Relaxed crystal structures

ThWB4 (Cmmm), relaxed in r2SCAN:
{"group": "Cmmm", "cell": {"a": 7.513, "b": 9.654, "c": 3.762}, "sites": [["Th", "4i", 0, 0.1979, 0], ["W", "4g", 0.329, 0, 0], ["B", "4h", 0.1292, 0, 0.5], ["B", "4j", 0, 0.4101, 0.5], ["B", "8q", 0.2203, 0.3439, 0.5]]}

TiVB4 (Immm), relaxed in r2SCAN:
{"group": "Immm", "cell": {"a": 3.007, "b": 5.201, "c": 6.228}, "sites": [["Ti", "2a", 0, 0, 0], ["V", "2c", 0.5, 0.5, 0], ["B", "8l", 0, 0.3336, 0.2491]]}

TiCrB4 (Immm), relaxed in r2SCAN:
{"group": "Immm", "cell": {"a": 3.019, "b": 5.169, "c": 6.28}, "sites": [["Ti", "2a", 0, 0, 0], ["Cr", "2c", 0.5, 0.5, 0], ["B", "8l", 0, 0.333, 0.2497]]}

ScFeB4 (Cmmm), relaxed in r2SCAN:
{"group": "Cmmm", "cell": {"a": 7.066, "b": 9.042, "c": 3.216}, "sites": [["Sc", "4i", 0, 0.2001, 0], ["Fe", "4g", 0.3222, 0, 0], ["B", "4h", 0.1242, 0, 0.5], ["B", "4j", 0, 0.4076, 0.5], ["B", "8q", 0.2232, 0.3423, 0.5]]}

MgFeB4 (Cmmm), relaxed in r2SCAN:
{"group": "Cmmm", "cell": {"a": 7.062, "b": 9.103, "c": 3.166}, "sites": [["Mg", "4i", 0, 0.1981, 0], ["Fe", "4g", 0.3297, 0, 0], ["B", "4h", 0.1252, 0, 0.5], ["B", "4j", 0, 0.4066, 0.5], ["B", "8q", 0.2248, 0.342, 0.5]]}

NbVB4 (Immm), relaxed in r2SCAN:
{"group": "Immm", "cell": {"a": 3.048, "b": 5.277, "c": 6.426}, "sites": [["Nb", "2a", 0, 0, 0], ["V", "2c", 0.5, 0.5, 0], ["B", "8l", 0, 0.3335, 0.2471]]}

NbVB4 (Immm), relaxed in PBEsol:
{"group": "Immm", "cell": {"a": 3.041, "b": 5.275, "c": 6.324}, "sites": [["Nb", "2a", 0, 0, 0], ["V", "2c", 0.5, 0.5, 0], ["B", "8l", 0, 0.3338, 0.2466]]}

VCrB4 (R-3m), relaxed in r2SCAN:
{"group": "R-3m", "cell": {"a": 2.949, "c": 37.126}, "sites": [["V", "6c", 0, 0, 0.0408], ["Cr", "6c", 0, 0, 0.119], ["B", "6c", 0, 0, 0.175], ["B", "6c", 0, 0, 0.3332], ["B", "6c", 0, 0, 0.4151], ["B", "6c", 0, 0, 0.2513]]}

VCrB4 (R3m), relaxed in PBEsol:
{"group": "R3m", "cell": {"a": 2.908, "c": 19.481}, "sites": [["Cr", "3a", 0, 0, 0.0708], ["V", "3a", 0, 0, 0.9224], ["B", "3a", 0, 0, 0.1772], ["B", "3a", 0, 0, 0.8126], ["B", "3a", 0, 0, 0.3315], ["B", "3a", 0, 0, 0.6643]]}

VCrB4 (R3m), relaxed in r2SCAN:
{"group": "R3m", "cell": {"a": 2.922, "c": 19.598}, "sites": [["Cr", "3a", 0, 0, 0.0708], ["V", "3a", 0, 0, 0.9221], ["B", "3a", 0, 0, 0.1768], ["B", "3a", 0, 0, 0.8131], ["B", "3a", 0, 0, 0.3314], ["B", "3a", 0, 0, 0.6634]]}

TiMoB4 (Cmcm), relaxed in r2SCAN:
{"group": "Cmcm", "cell": {"a": 6.402, "b": 6.094, "c": 5.273}, "sites": [["Ti", "4c", 0, 0.1241, 0.25], ["Mo", "4c", 0, 0.6304, 0.25], ["B", "16h", 0.2473, 0.1243, 0.5833]]}

ZrCrB4 (Cmmm), relaxed in PBEsol:
{"group": "Cmmm", "cell": {"a": 7.126, "b": 9.129, "c": 3.261}, "sites": [["Zr", "4i", 0, 0.199, 0], ["Cr", "4g", 0.3308, 0, 0], ["B", "4h", 0.1215, 0, 0.5], ["B", "4j", 0, 0.4065, 0.5], ["B", "8q", 0.2254, 0.3417, 0.5]]}
